Relaxed surfaces of AgLuO2 (R-3m)

Miller indices refer to the conventional cell with roughly a = 3.4 Å, c = 18.6 Å. A slab's termination, or an adsorbate's site, needn't be the most stable one. Unless it was free, the lattice is the bulk crystal's, which may come from another functional.

A (01-12) slab (6 Ag, 6 Lu and 12 O atoms), relaxed in r2SCAN+rVV10:
24
Lattice="3.3824 0 0 0 6.5202 0 0 0 30.4485" pbc="T T F"
O 0 2.814 7.755
Lu 1.691 1.693 8.343
Ag 0 4.749 8.402
O 0 0.248 8.81
O 1.691 1.88 10.46
Lu 0 0.533 11.005
Ag 1.691 3.849 11.076
O 1.691 5.816 11.674
O 0 1.049 13.179
Ag 0 3.021 13.792
Lu 1.691 6.301 13.838
O 0 4.985 14.433
O 1.691 0.16 16.015
Lu 0 5.364 16.61
Ag 1.691 2.124 16.657
O 1.691 4.095 17.27
O 0 5.848 18.775
Ag 0 1.296 19.373
Lu 1.691 4.611 19.444
O 0 3.265 19.988
O 1.691 4.896 21.639
Ag 1.691 0.396 22.047
Lu 0 3.452 22.105
O 1.691 2.331 22.693

A (01-12) slab (8 Ag, 8 Lu and 16 O atoms), relaxed in r2SCAN+rVV10 with the first 8 atoms held:
32
Lattice="3.3824 0 0 0 6.5202 0 0 0 36.0381" pbc="T T F"
O 1.691 0.167 16.004
Ag 1.691 2.134 16.622
Lu 0 5.394 16.622
O 1.691 4.1 17.239
O 0 5.81 18.799
Ag 0 1.256 19.416
Lu 1.691 4.516 19.416
O 0 3.223 20.034
O 0 2.812 7.751
Lu 1.691 1.691 8.338
Ag 0 4.747 8.397
O 0 0.246 8.807
O 1.691 1.879 10.455
Lu 0 0.533 11
Ag 1.691 3.847 11.071
O 1.691 5.815 11.668
O 0 1.047 13.176
Ag 0 3.019 13.797
Lu 1.691 6.293 13.832
O 0 4.983 14.442
O 1.691 4.927 21.596
Ag 1.691 0.371 22.241
Lu 0 3.618 22.206
O 1.691 2.343 22.862
O 0 4.095 24.371
Lu 1.691 2.857 25.038
Ag 0 6.063 24.967
O 0 1.511 25.583
O 1.691 3.144 27.231
Ag 1.691 5.163 27.641
Lu 0 1.699 27.7
O 1.691 0.577 28.287
